Relaxed crystal structures

Na3Pd4As4 (Pmmm), relaxed in r2SCAN:
{"group": "Pmmm", "cell": {"a": 4.156, "b": 4.158, "c": 12.544}, "sites": [["Na", "1a", 0, 0, 0], ["Na", "2s", 0.5, 0, 0.296], ["Pd", "1c", 0, 0, 0.5], ["Pd", "1h", 0.5, 0.5, 0.5], ["Pd", "2r", 0, 0.5, 0.1887], ["As", "2r", 0, 0.5, 0.3818], ["As", "2t", 0.5, 0.5, 0.0936]]}

Na2Pd (I4/mcm), relaxed in r2SCAN:
{"group": "I4/mcm", "cell": {"a": 7.128, "c": 5.509}, "sites": [["Pd", "4a", 0, 0, 0.25], ["Na", "8h", 0.1768, 0.6768, 0]]}

Na6Pd2As (P-62m), relaxed in r2SCAN:
{"group": "P-62m", "cell": {"a": 8.409, "c": 3.143}, "sites": [["Na", "3f", 0.2936, 0, 0], ["Na", "3g", 0.629, 0, 0.5], ["Pd", "2c", "1/3", "2/3", 0], ["As", "1b", 0, 0, 0.5]]}

Na7Pd4As (P4/mmm), relaxed in r2SCAN:
{"group": "P4/mmm", "cell": {"a": 3.987, "c": 20.776}, "sites": [["As", "1a", 0, 0, 0], ["Pd", "4i", 0, 0.5, 0.0702], ["Na", "2h", 0.5, 0.5, 0.1715], ["Na", "2g", 0, 0, 0.2738], ["Na", "2h", 0.5, 0.5, 0.3853], ["Na", "1b", 0, 0, 0.5]]}

Na8Pd3As (R3m), relaxed in r2SCAN:
{"group": "R3m", "cell": {"a": 5.665, "c": 34.6}, "sites": [["Pd", "9b", 0.5092, 0.4908, 0], ["As", "3a", 0, 0, 0.3821], ["Na", "3a", 0, 0, 0.0466], ["Na", "3a", 0, 0, 0.1625], ["Na", "3a", 0, 0, 0.2659], ["Na", "3a", 0, 0, 0.4656], ["Na", "3a", 0, 0, 0.5861], ["Na", "3a", 0, 0, 0.7411], ["Na", "3a", 0, 0, 0.8598], ["Na", "3a", 0, 0, 0.9648]]}

Na7Pd3As2 (P-3m1), relaxed in r2SCAN:
{"group": "P-3m1", "cell": {"a": 5.517, "c": 11.944}, "sites": [["Pd", "3e", 0.5, 0, 0], ["As", "2d", "1/3", "2/3", 0.1609], ["Na", "2c", 0, 0, 0.1252], ["Na", "2d", "1/3", "2/3", 0.7866], ["Na", "2d", "1/3", "2/3", 0.397], ["Na", "1b", 0, 0, 0.5]]}

Na7Pd2As (C2/m), no spin, relaxed in r2SCAN:
{"group": "C2/m", "cell": {"a": 8.282, "b": 5.676, "c": 11.532, "beta": 94.39}, "sites": [["As", "2a", 0, 0, 0], ["Pd", "4e", 0.25, 0.25, 0], ["Na", "4i", 0.5204, 0, 0.1345], ["Na", "4i", 0.1775, 0, 0.2336], ["Na", "4i", 0.8431, 0, 0.3754], ["Na", "2d", 0, 0.5, 0.5]]}

Na8Pd3As (R-3m), no spin, relaxed in r2SCAN:
{"group": "R-3m", "cell": {"a": 5.463, "c": 32.874}, "sites": [["Pd", "9e", 0.5, 0, 0], ["As", "3b", 0, 0, 0.5], ["Na", "6c", 0, 0, 0.0402], ["Na", "6c", 0, 0, 0.152], ["Na", "6c", 0, 0, 0.2575], ["Na", "6c", 0, 0, 0.4111]]}

Na8Pd3As (R-3m), relaxed in r2SCAN:
{"group": "R-3m", "cell": {"a": 5.463, "c": 32.874}, "sites": [["Pd", "9e", 0.5, 0, 0], ["As", "3b", 0, 0, 0.5], ["Na", "6c", 0, 0, 0.0402], ["Na", "6c", 0, 0, 0.152], ["Na", "6c", 0, 0, 0.2575], ["Na", "6c", 0, 0, 0.4111]]}

Na7Pd3As (R3m), no spin, relaxed in r2SCAN:
{"group": "R3m", "cell": {"a": 5.6, "c": 33.207}, "sites": [["Na", "3a", 0, 0, 0], ["Na", "3a", 0, 0, 0.0852], ["Na", "3a", 0, 0, 0.1932], ["Na", "3a", 0, 0, 0.3079], ["Na", "3a", 0, 0, 0.4626], ["Na", "3a", 0, 0, 0.5761], ["Na", "3a", 0, 0, 0.7899], ["Pd", "9b", 0.16, 0.84, 0.3831], ["As", "3a", 0, 0, 0.663]]}

Na7Pd4As (P3m1), no spin, relaxed in r2SCAN:
{"group": "P3m1", "cell": {"a": 5.484, "c": 11.464}, "sites": [["Pd", "3d", 0.5042, 0.4958, 0], ["As", "1b", "1/3", "2/3", 0.1586], ["Pd", "1c", "2/3", "1/3", 0.804], ["Na", "1a", 0, 0, 0.138], ["Na", "1a", 0, 0, 0.8849], ["Na", "1a", 0, 0, 0.6159], ["Na", "1b", "1/3", "2/3", 0.7787], ["Na", "1b", "1/3", "2/3", 0.4111], ["Na", "1c", "2/3", "1/3", 0.2221], ["Na", "1c", "2/3", "1/3", 0.5582]]}

Na7Pd4As (P3m1), relaxed in r2SCAN:
{"group": "P3m1", "cell": {"a": 5.483, "c": 11.467}, "sites": [["Pd", "3d", 0.5042, 0.4958, 0], ["As", "1b", "1/3", "2/3", 0.1586], ["Pd", "1c", "2/3", "1/3", 0.8041], ["Na", "1a", 0, 0, 0.1378], ["Na", "1a", 0, 0, 0.8848], ["Na", "1a", 0, 0, 0.6161], ["Na", "1b", "1/3", "2/3", 0.7787], ["Na", "1b", "1/3", "2/3", 0.4107], ["Na", "1c", "2/3", "1/3", 0.222], ["Na", "1c", "2/3", "1/3", 0.5583]]}

Na7Pd4As (P3m1), relaxed in PBEsol:
{"group": "P3m1", "cell": {"a": 5.463, "c": 11.35}, "sites": [["Pd", "3d", 0.5045, 0.4955, 0], ["As", "1b", "1/3", "2/3", 0.1576], ["Pd", "1c", "2/3", "1/3", 0.8041], ["Na", "1a", 0, 0, 0.1382], ["Na", "1a", 0, 0, 0.883], ["Na", "1a", 0, 0, 0.6133], ["Na", "1b", "1/3", "2/3", 0.7763], ["Na", "1b", "1/3", "2/3", 0.4128], ["Na", "1c", "2/3", "1/3", 0.225], ["Na", "1c", "2/3", "1/3", 0.5542]]}

Na8Pd3As (P3m1), no spin, relaxed in r2SCAN:
{"group": "P3m1", "cell": {"a": 5.641, "c": 12.074}, "sites": [["Na", "1a", 0, 0, 0], ["Na", "1a", 0, 0, 0.2369], ["Na", "1a", 0, 0, 0.5491], ["Na", "1b", "1/3", "2/3", 0.3501], ["Na", "1b", "1/3", "2/3", 0.6302], ["Na", "1b", "1/3", "2/3", 0.929], ["Na", "1c", "2/3", "1/3", 0.3411], ["Na", "1c", "2/3", "1/3", 0.7519], ["Pd", "3d", 0.4923, 0.5077, 0.1365], ["As", "1c", "2/3", "1/3", 0.9939]]}

Na7Pd2As (C2/m), relaxed in r2SCAN:
{"group": "C2/m", "cell": {"a": 8.292, "b": 5.669, "c": 11.528, "beta": 94.32}, "sites": [["As", "2a", 0, 0, 0], ["Pd", "4e", 0.25, 0.25, 0], ["Na", "4i", 0.5201, 0, 0.1345], ["Na", "4i", 0.1772, 0, 0.2338], ["Na", "4i", 0.8424, 0, 0.3756], ["Na", "2d", 0, 0.5, 0.5]]}
